Relaxed structures: Fr2RhF5

Biaxial strain was applied to Fr2RhF5 in the (001) plane. Positive strain is tensile. Indices refer to the conventional cell of the ordered crystal (P4/mmm). The atoms and the rest of the lattice relaxed, so that the only stress is the imposed one.

Fr2RhF5 (P4/mmm), spin-polarized, relaxed in PBEsol:
{"group": "P4/mmm", "cell": {"a": 6.672, "c": 4.056}, "sites": [["F", "1b", 0, 0, 0.5], ["F", "4j", 0.2093, 0.2093, 0], ["Fr", "2e", 0, 0.5, 0.5], ["Rh", "1a", 0, 0, 0]]}

Fr2RhF5 (P4/mmm), spin-polarized, relaxed in r2SCAN+D3(BJ):
{"group": "P4/mmm", "cell": {"a": 6.704, "c": 4.057}, "sites": [["F", "1b", 0, 0, 0.5], ["F", "4j", 0.2087, 0.2087, 0], ["Fr", "2e", 0, 0.5, 0.5], ["Rh", "1a", 0, 0, 0]]}

Fr2RhF5 (P4/mmm), -1% biaxial strain in the (001) plane, spin-polarized, relaxed in r2SCAN:
{"group": "P4/mmm", "cell": {"a": 6.688, "c": 4.074}, "sites": [["F", "1b", 0, 0, 0.5], ["F", "4j", 0.2092, 0.2092, 0], ["Fr", "2e", 0, 0.5, 0.5], ["Rh", "1a", 0, 0, 0]]}

Fr2RhF5 (P4/mmm), -1% biaxial strain in the (001) plane, spin-polarized, relaxed in PBEsol:
{"group": "P4/mmm", "cell": {"a": 6.606, "c": 4.071}, "sites": [["F", "1b", 0, 0, 0.5], ["F", "4j", 0.2111, 0.2111, 0], ["Fr", "2e", 0, 0.5, 0.5], ["Rh", "1a", 0, 0, 0]]}

Fr2RhF5 (P4/mmm), -1% biaxial strain in the (001) plane, spin-polarized, relaxed in r2SCAN+D3(BJ):
{"group": "P4/mmm", "cell": {"a": 6.637, "c": 4.069}, "sites": [["F", "1b", 0, 0, 0.5], ["F", "4j", 0.2107, 0.2107, 0], ["Fr", "2e", 0, 0.5, 0.5], ["Rh", "1a", 0, 0, 0]]}

Fr2RhF5 (P4/mmm), -2% biaxial strain in the (001) plane, spin-polarized, relaxed in r2SCAN:
{"group": "P4/mmm", "cell": {"a": 6.621, "c": 4.087}, "sites": [["F", "1b", 0, 0, 0.5], ["F", "4j", 0.2112, 0.2112, 0], ["Fr", "2e", 0, 0.5, 0.5], ["Rh", "1a", 0, 0, 0]]}

Fr2RhF5 (P4/mmm), -2% biaxial strain in the (001) plane, spin-polarized, relaxed in PBEsol:
{"group": "P4/mmm", "cell": {"a": 6.539, "c": 4.088}, "sites": [["F", "1b", 0, 0, 0.5], ["F", "4j", 0.2131, 0.2131, 0], ["Fr", "2e", 0, 0.5, 0.5], ["Rh", "1a", 0, 0, 0]]}

Fr2RhF5 (P4/mmm), -2% biaxial strain in the (001) plane, spin-polarized, relaxed in r2SCAN+D3(BJ):
{"group": "P4/mmm", "cell": {"a": 6.57, "c": 4.082}, "sites": [["F", "1b", 0, 0, 0.5], ["F", "4j", 0.2127, 0.2127, 0], ["Fr", "2e", 0, 0.5, 0.5], ["Rh", "1a", 0, 0, 0]]}

Fr2RhF5 (P4/mmm), -3% biaxial strain in the (001) plane, spin-polarized, relaxed in r2SCAN:
{"group": "P4/mmm", "cell": {"a": 6.553, "c": 4.101}, "sites": [["F", "1b", 0, 0, 0.5], ["F", "4j", 0.2132, 0.2132, 0], ["Fr", "2e", 0, 0.5, 0.5], ["Rh", "1a", 0, 0, 0]]}

Fr2RhF5 (P4/mmm), -3% biaxial strain in the (001) plane, spin-polarized, relaxed in PBEsol:
{"group": "P4/mmm", "cell": {"a": 6.473, "c": 4.107}, "sites": [["F", "1b", 0, 0, 0.5], ["F", "4j", 0.215, 0.215, 0], ["Fr", "2e", 0, 0.5, 0.5], ["Rh", "1a", 0, 0, 0]]}

Fr2RhF5 (P4/mmm), -3% biaxial strain in the (001) plane, spin-polarized, relaxed in r2SCAN+D3(BJ):
{"group": "P4/mmm", "cell": {"a": 6.503, "c": 4.097}, "sites": [["F", "1b", 0, 0, 0.5], ["F", "4j", 0.2147, 0.2147, 0], ["Fr", "2e", 0, 0.5, 0.5], ["Rh", "1a", 0, 0, 0]]}

Fr2RhF5 (P4/mmm), -3% biaxial strain in the (001) plane, other dimensions held, spin-polarized, relaxed in r2SCAN:
{"group": "P4/mmm", "cell": {"a": 6.553, "c": 4.063}, "sites": [["F", "1b", 0, 0, 0.5], ["F", "4j", 0.2132, 0.2132, 0], ["Fr", "2e", 0, 0.5, 0.5], ["Rh", "1a", 0, 0, 0]]}

Fr2RhF5 (P4/mmm), -3% biaxial strain in the (001) plane, other dimensions held, spin-polarized, relaxed in PBEsol:
{"group": "P4/mmm", "cell": {"a": 6.473, "c": 4.056}, "sites": [["F", "1b", 0, 0, 0.5], ["F", "4j", 0.2152, 0.2152, 0], ["Fr", "2e", 0, 0.5, 0.5], ["Rh", "1a", 0, 0, 0]]}

Fr2RhF5 (P4/mmm), -3% biaxial strain in the (001) plane, other dimensions held, spin-polarized, relaxed in r2SCAN+D3(BJ):
{"group": "P4/mmm", "cell": {"a": 6.503, "c": 4.057}, "sites": [["F", "1b", 0, 0, 0.5], ["F", "4j", 0.2147, 0.2147, 0], ["Fr", "2e", 0, 0.5, 0.5], ["Rh", "1a", 0, 0, 0]]}
